Relaxed surfaces of TiGeCo2 (Fm-3m)

Miller indices refer to the conventional cell with roughly a = 5.8 Å. A slab's termination, or an adsorbate's site, needn't be the most stable one. Unless it was free, the lattice is the bulk crystal's, which may come from another functional.

A (110) slab (10 Co, 5 Ge and 5 Ti atoms, net moment 7.5 μB), relaxed in r2SCAN:
20
Lattice="4.1038 0 0 0 5.8037 0 0 0 22.9076" pbc="T T F"
Ti 0 0 7.33
Ge 0 2.902 7.291
Co 2.052 1.519 7.475
Co 2.052 4.285 7.475
Ge 2.052 0 9.381
Co 0 1.421 9.389
Ti 2.052 2.902 9.414
Co 0 4.382 9.389
Ti 0 0 11.454
Co 2.052 1.429 11.454
Ge 0 2.902 11.454
Co 2.052 4.375 11.454
Ge 2.052 0 13.527
Co 0 1.421 13.519
Ti 2.052 2.902 13.494
Co 0 4.382 13.519
Co 2.052 1.519 15.432
Co 2.052 4.285 15.432
Ti 0 0 15.578
Ge 0 2.902 15.617

A (110) slab with H added as an adsorbate (20 Co, 10 Ge, 1 H and 10 Ti atoms, net moment 15.9 μB), relaxed in r2SCAN with the first 24 atoms held:
41
Lattice="4.1038 5.8037 0 -4.1038 5.8037 0 0 0 22.9076" pbc="T T F"
Ge 0 2.902 6.041
Ge 0 8.705 6.041
Ti 0 0 6.08
Ti 0 5.804 6.08
Co -2.052 4.285 6.225
Co 2.052 4.285 6.225
Co -2.052 7.322 6.225
Co 2.052 7.322 6.225
Co 0 1.421 8.139
Co 0 4.382 8.139
Ge -2.052 5.804 8.131
Ge 2.052 5.804 8.131
Co 0 7.225 8.139
Co 0 10.186 8.139
Ti -2.052 2.902 8.164
Ti 2.052 2.902 8.164
Ti 0 0 10.204
Ge 0 2.902 10.204
Co -2.052 4.375 10.204
Co 2.052 4.375 10.204
Ti 0 5.804 10.204
Co -2.052 7.232 10.204
Co 2.052 7.232 10.204
Ge 0 8.705 10.204
Ti -2.052 2.901 12.248
Ti 2.052 2.903 12.248
Ge -2.052 5.804 12.235
Co 0.003 1.422 12.28
Co -0.003 4.382 12.28
Ge 2.052 5.804 12.284
Co -0.003 7.226 12.28
Co 0.003 10.185 12.28
Co -2.052 4.316 14.196
Co 2.052 4.291 14.205
Co -2.052 7.292 14.196
Co 2.052 7.316 14.205
Ti -4.103 5.804 14.34
Ti -0.001 5.804 14.34
Ge 0 2.902 14.362
Ge 0 8.705 14.362
H -2.052 5.804 15.147

A (110) slab with CH3 added as an adsorbate (1 C, 20 Co, 10 Ge, 3 H and 10 Ti atoms, net moment 17.1 μB), relaxed in r2SCAN with the first 24 atoms held:
44
Lattice="4.1038 5.8037 0 -4.1038 5.8037 0 0 0 22.9076" pbc="T T F"
Ge 0 2.902 6.041
Ge 0 8.705 6.041
Ti 0 0 6.08
Ti 0 5.804 6.08
Co -2.052 4.285 6.225
Co 2.052 4.285 6.225
Co -2.052 7.322 6.225
Co 2.052 7.322 6.225
Co 0 1.421 8.139
Co 0 4.382 8.139
Ge -2.052 5.804 8.131
Ge 2.052 5.804 8.131
Co 0 7.225 8.139
Co 0 10.186 8.139
Ti -2.052 2.902 8.164
Ti 2.052 2.902 8.164
Ti 0 0 10.204
Ge 0 2.902 10.204
Co -2.052 4.375 10.204
Co 2.052 4.375 10.204
Ti 0 5.804 10.204
Co -2.052 7.232 10.204
Co 2.052 7.232 10.204
Ge 0 8.705 10.204
Co 0.004 1.432 12.271
Ti -2.051 2.908 12.254
Co -0.004 4.379 12.28
Ge -2.056 5.803 12.251
Ge 2.061 5.804 12.268
Co -0.003 7.228 12.279
Ti -2.051 8.699 12.255
Co 0.004 10.176 12.271
Co 2.046 4.309 14.217
Co -2.046 7.252 14.248
Co 2.047 7.302 14.221
Ge -0.004 2.898 14.332
Co -2.05 4.352 14.253
Ti 0.048 5.804 14.308
Ti 4.073 5.8 14.335
Ge -0.008 8.71 14.333
C -2.477 5.798 15.875
H -1.923 4.934 16.297
H -1.931 6.693 16.252
H -3.426 5.807 16.453

A (110) slab with CH3 added as an adsorbate (1 C, 20 Co, 10 Ge, 3 H and 10 Ti atoms, net moment 16.1 μB), relaxed in r2SCAN with the first 24 atoms held:
44
Lattice="4.1038 5.8037 0 -4.1038 5.8037 0 0 0 22.9076" pbc="T T F"
Ge 0 2.902 6.041
Ge 0 8.705 6.041
Ti 0 0 6.08
Ti 0 5.804 6.08
Co -2.052 4.285 6.225
Co 2.052 4.285 6.225
Co -2.052 7.322 6.225
Co 2.052 7.322 6.225
Co 0 1.421 8.139
Co 0 4.382 8.139
Ge -2.052 5.804 8.131
Ge 2.052 5.804 8.131
Co 0 7.225 8.139
Co 0 10.186 8.139
Ti -2.052 2.902 8.164
Ti 2.052 2.902 8.164
Ti 0 0 10.204
Ge 0 2.902 10.204
Co -2.052 4.375 10.204
Co 2.052 4.375 10.204
Ti 0 5.804 10.204
Co -2.052 7.232 10.204
Co 2.052 7.232 10.204
Ge 0 8.705 10.204
Ti 2.052 2.919 12.238
Ge -2.052 5.812 12.246
Ti 2.052 8.685 12.242
Co -0.002 1.42 12.276
Co -0.019 4.387 12.285
Ge 2.052 5.805 12.292
Co 0.002 7.224 12.276
Co 0.019 10.191 12.285
Co -2.052 7.413 14.117
Co -2.052 4.344 14.19
Co 2.052 4.335 14.211
Co 2.052 7.267 14.235
Ge -0.025 2.912 14.326
Ge 0.025 8.716 14.326
Ti -4.047 5.786 14.373
Ti -0.057 5.786 14.373
C -2.052 5.43 15.954
H -2.899 6.077 16.289
H -1.204 6.077 16.289
H -2.052 4.595 16.659
